Relaxed structures: Pnma LaYO3(100) on P42/mnm GeO2(100)

1 cell of LaYO3(100) on 4 of GeO2(100), with [001] along [001]; the film is strained by +3.7% and −2.0% in the plane and −0.4% along its normal. The learned potential PET-MAD placed the film on the substrate, for up to three pairs of terminations. DFT then relaxed up to 6 Å on each side of the interface, with the rest of the substrate held and the rest of the film rigid, and the same atoms of each slab alone.

The interface (32 Ge, 12 La, 100 O and 12 Y atoms), relaxed in r2SCAN+rVV10:
156
Lattice="5.7505 0 0 0 8.7991 0 0 0 50.4" pbc="T T F"
O 2.874 1.603 7.583
O 5.75 1.603 7.583
O 2.874 6.002 7.583
O 5.75 6.002 7.583
Ge 1.437 2.125 8.555
Ge 4.312 2.125 8.555
Ge 1.437 6.524 8.555
Ge 4.312 6.524 8.555
O 0 3.203 9.326
O 2.875 3.203 9.326
O 0 7.603 9.326
O 2.875 7.603 9.326
O 1.438 0.923 9.94
O 4.313 0.923 9.94
O 1.438 5.323 9.94
O 4.313 5.323 9.94
Ge 0 0.002 10.754
Ge 2.875 0.002 10.754
Ge 0 4.402 10.754
Ge 2.875 4.402 10.754
O 1.438 3.545 11.598
O 4.313 3.545 11.598
O 1.438 7.944 11.598
O 4.313 7.944 11.598
O 0 1.345 12.106
O 2.875 1.345 12.106
O 0 5.744 12.106
O 2.875 5.744 12.106
Ge 1.438 2.2 12.957
Ge 4.313 2.2 12.957
Ge 1.438 6.599 12.957
Ge 4.313 6.599 12.957
O 0 3.055 13.812
O 2.875 3.055 13.812
O 0 7.455 13.812
O 2.875 7.455 13.812
O 1.438 0.856 14.301
O 4.313 0.856 14.301
O 1.438 5.255 14.301
O 4.313 5.255 14.301
Ge 0 0 15.157
Ge 2.875 0 15.157
Ge 0 4.4 15.157
Ge 2.875 4.4 15.157
O 1.438 3.544 16.012
O 4.313 3.544 16.012
O 1.438 7.943 16.012
O 4.313 7.943 16.012
O 0 1.344 16.501
O 2.875 1.344 16.501
O 0 5.744 16.501
O 2.875 5.744 16.501
Ge 1.438 2.2 17.356
Ge 4.313 2.2 17.356
Ge 1.438 6.599 17.356
Ge 4.313 6.599 17.356
O 0 3.055 18.212
O 2.875 3.055 18.212
O 0 7.455 18.212
O 2.875 7.455 18.212
O 1.438 0.856 18.7
O 4.313 0.856 18.7
O 1.438 5.255 18.7
O 4.313 5.255 18.7
Ge 0 0 19.556
Ge 2.875 0 19.556
Ge 0 4.4 19.556
Ge 2.875 4.4 19.556
O 1.446 3.529 20.388
O 4.305 3.528 20.385
O 1.446 7.931 20.398
O 4.304 7.93 20.397
O 2.88 1.332 20.922
O 5.749 1.322 20.927
O 2.876 5.719 20.932
O 5.746 5.722 20.936
Ge 1.467 2.216 21.747
Ge 4.289 2.219 21.748
Ge 1.468 6.605 21.774
Ge 4.279 6.61 21.776
O 0.002 3.106 22.475
O -0.001 7.501 22.509
O 2.878 3.125 22.62
O 2.868 7.52 22.642
O 1.425 1.009 23.19
O 4.335 1.005 23.211
O 1.415 5.385 23.214
O 4.334 5.378 23.227
Ge 5.744 4.269 23.802
Ge 5.741 8.713 23.786
Ge 2.874 0.193 24.196
Ge 2.884 4.462 24.157
O 4.423 3.575 24.838
O 4.401 8.042 24.832
O 1.324 3.645 24.855
O 1.299 8.167 24.903
O 2.889 5.368 25.731
O 2.914 1.132 25.764
Y 1.018 4.845 26.927
Y 0.999 0.609 26.951
La 3.741 7.151 26.983
O 0.302 2.698 27.212
La 3.847 2.81 27.2
O 1.502 7.134 27.469
O 4.966 5.432 28.064
O 5.001 0.005 28.15
O 2.13 1.083 28.732
O 2.17 4.322 28.665
O 4.525 2.751 29.694
La 0.861 7.166 29.691
Y 3.87 0.585 29.978
Y 3.868 4.914 29.981
La 1.079 2.722 30.126
O 3.175 7.137 30.198
O 5.578 5.625 31.169
O 5.584 8.678 31.162
O 2.707 1.223 31.752
O 2.705 4.276 31.752
O 0.226 2.75 32.621
La 3.979 7.149 32.664
Y 0.971 0.547 32.97
Y 0.968 4.95 32.972
La 3.71 2.749 33.277
O 1.712 7.149 33.321
O 4.986 5.624 34.193
O 4.98 8.679 34.186
O 2.107 1.222 34.776
O 2.108 4.278 34.779
O 4.588 2.75 35.646
La 0.835 7.149 35.69
Y 3.844 0.55 35.994
Y 3.846 4.948 35.997
La 1.104 2.749 36.303
O 3.101 7.15 36.345
O 5.578 5.625 37.218
O 5.584 8.678 37.211
O 2.707 1.223 37.801
O 2.705 4.276 37.802
La 3.968 7.148 38.694
O 0.268 2.75 38.778
Y 0.996 0.536 39.041
Y 0.993 4.962 39.044
La 3.683 2.751 39.358
O 1.688 7.148 39.45
O 4.889 5.53 40.136
O 4.894 8.759 40.137
O 2.219 1.25 40.79
O 2.218 4.248 40.794
O 4.438 2.747 41.825
La 0.993 7.151 41.884
Y 3.995 0.451 41.991
Y 3.995 5.046 41.995
La 0.925 2.748 42.161
O 3.246 7.148 42.307
O 0.269 0.412 42.811
O 0.27 5.084 42.813

The strained slab of Pnma LaYO3(100) alone (12 La, 36 O and 12 Y atoms), relaxed in r2SCAN+rVV10:
60
Lattice="5.7505 0 0 0 8.7991 0 0 0 30.24" pbc="T T F"
O 3.128 0.706 6.799
O 3.128 4.795 6.8
O 0.37 2.75 7.283
La 3.791 7.149 7.446
Y 1.106 0.654 7.609
Y 1.106 4.846 7.611
La 3.855 2.75 7.737
O 1.546 7.149 7.747
O 5.092 5.635 8.809
O 5.091 8.665 8.807
O 2.015 1.118 9.468
O 2.015 4.382 9.469
O 4.563 2.751 10.169
La 0.811 7.15 10.245
Y 3.869 0.563 10.562
Y 3.869 4.938 10.564
O 3.144 7.151 10.8
La 1.094 2.749 10.915
O 5.576 5.627 11.807
O 5.582 8.68 11.799
O 2.705 1.225 12.39
O 2.703 4.278 12.39
O 0.224 2.752 13.259
La 3.978 7.151 13.302
Y 0.969 0.549 13.608
Y 0.967 4.952 13.611
La 3.709 2.751 13.915
O 1.71 7.151 13.959
O 4.984 5.625 14.831
O 4.978 8.681 14.824
O 2.105 1.223 15.415
O 2.106 4.28 15.417
O 4.586 2.752 16.284
La 0.833 7.15 16.328
Y 3.842 0.551 16.632
Y 3.844 4.949 16.635
La 1.102 2.751 16.941
O 3.1 7.151 16.983
O 5.582 8.68 17.849
O 5.576 5.627 17.856
O 2.705 1.225 18.439
O 2.703 4.278 18.44
La 3.966 7.149 19.332
O 0.266 2.752 19.416
Y 0.994 0.537 19.679
Y 0.992 4.963 19.682
La 3.681 2.752 19.996
O 1.687 7.15 20.088
O 4.888 5.532 20.774
O 4.892 8.761 20.775
O 2.218 1.252 21.428
O 2.217 4.25 21.432
O 4.436 2.749 22.463
La 0.992 7.153 22.522
Y 3.993 0.453 22.629
Y 3.994 5.048 22.633
La 0.923 2.75 22.799
O 3.244 7.15 22.945
O 0.267 0.414 23.449
O 0.269 5.086 23.451
